Relaxed point defects in Tl3CdCl3Br2 (C2/m)

Each is one defect in a periodic cell, named by the atoms that it adds and removes. Nearby atoms may have rearranged, and its site needn't be the most stable one. Unless it was free, the lattice is the bulk crystal's, which may come from another functional.

S in place of one Cl atom (Br12Cd6Cl17STl18, charge -1), loosely relaxed in r2SCAN+rVV10:
54
Lattice="4.5561 0 -11.1489 0 12.2121 0 11.5379 6.106 0.0614" pbc="T T T"
Cd 11.665 6.109 -10.419
Cd 11.858 10.188 -10.423
Cd 11.857 14.241 -10.422
Cl 14.193 6.107 -10.295
Cl 14.41 10.193 -10.312
Cl 14.41 14.217 -10.307
S 9.155 6.102 -10.125
Cl 9.106 10.22 -10.123
Cl 9.107 14.206 -10.118
Tl 5.99 6.115 -9.361
Tl 5.699 2.052 -9.299
Tl 5.692 10.172 -9.284
Cl 11.656 12.211 -8.671
Cl 11.664 8.281 -8.626
Cl 11.668 16.147 -8.622
Br 7.374 12.213 -7.454
Br 7.431 4.005 -7.411
Br 7.434 8.212 -7.415
Tl 13.501 6.12 -7.188
Tl 13.693 10.236 -7.19
Tl 13.692 14.199 -7.193
Tl 9.734 6.096 -6.866
Tl 9.8 10.211 -6.636
Tl 9.796 14.207 -6.636
Br 4.229 1.986 -6.288
Br 4.389 6.105 -6.316
Br 4.223 10.219 -6.274
Br 11.806 8.143 -4.812
Br 11.882 12.216 -4.787
Br 11.808 16.291 -4.811
Tl 6.281 4.047 -4.414
Tl 6.288 8.175 -4.409
Tl 6.283 12.216 -4.433
Tl 2.503 4.03 -3.877
Tl 2.504 8.166 -3.875
Tl 2.452 12.203 -3.854
Br 8.618 6.101 -3.741
Br 8.69 10.211 -3.644
Br 8.685 14.21 -3.645
Cl 4.478 6.109 -2.515
Cl 4.445 2.059 -2.349
Cl 4.437 10.161 -2.348
Tl 10.277 8.11 -1.855
Tl 10.285 16.287 -1.86
Tl 10.434 12.208 -1.759
Cl 7.055 4.001 -0.976
Cl 7.047 8.219 -0.981
Cl 1.685 4.024 -0.867
Cl 1.686 8.198 -0.861
Cl 6.99 12.214 -0.944
Cl 1.686 12.217 -0.735
Cd 4.242 12.215 -0.658
Cd 4.258 4.169 -0.562
Cd 4.256 8.042 -0.556

S in place of one Cl atom (Br12Cd6Cl17STl18, charge +1), loosely relaxed in r2SCAN+rVV10:
54
Lattice="4.5561 0 -11.1489 0 12.2121 0 11.5379 6.106 0.0614" pbc="T T T"
Cd 12.02 6.101 -10.716
Cl 14.517 6.098 -10.351
Cd 11.927 10.144 -10.405
Cd 11.939 14.283 -10.417
Cl 14.439 10.076 -10.143
Cl 14.453 14.34 -10.134
Cl 9.204 10.415 -9.976
Cl 9.222 13.99 -9.971
Tl 5.534 1.922 -9.161
Tl 5.578 10.298 -9.167
Tl 5.251 6.127 -9.141
Cl 11.48 4.213 -8.824
Cl 11.467 7.981 -8.822
Cl 11.779 12.213 -8.678
Br 7.474 4.15 -7.945
Br 7.458 8.077 -7.827
Tl 13.594 6.101 -7.289
Br 7.432 12.228 -7.252
Tl 13.546 10.123 -7.123
Tl 13.544 14.309 -7.118
Tl 9.791 10.156 -6.696
Tl 9.801 14.267 -6.706
Tl 9.778 6.098 -6.636
Br 4.227 2.042 -6.164
Br 4.238 10.162 -6.18
Br 4.144 6.09 -5.879
Br 11.909 8.105 -4.908
Br 11.801 12.228 -4.867
Br 11.925 16.334 -4.873
Tl 6.435 3.995 -4.628
Tl 6.42 8.221 -4.601
Tl 6.273 12.227 -4.357
Tl 2.558 12.222 -3.882
Br 8.71 10.218 -3.751
Br 8.716 14.203 -3.767
Tl 2.338 4.075 -3.728
Br 8.687 6.098 -3.666
Tl 2.36 8.136 -3.733
Cl 4.808 6.08 -2.283
Cl 4.476 10.007 -2.258
Cl 4.468 2.248 -2.228
Tl 10.258 12.215 -1.892
Tl 10.348 8.142 -1.841
Tl 10.361 16.247 -1.818
Cl 7.313 3.924 -1.073
Cl 7.26 8.288 -1.061
Cl 7.042 12.215 -0.961
Cl 1.83 12.246 -0.762
Cd 4.36 12.218 -0.792
Cl 1.44 4.128 -0.631
Cl 1.496 8.117 -0.623
S 4.796 6.076 -0.223
Cd 3.898 8.492 -0.196
Cd 3.807 3.695 -0.128
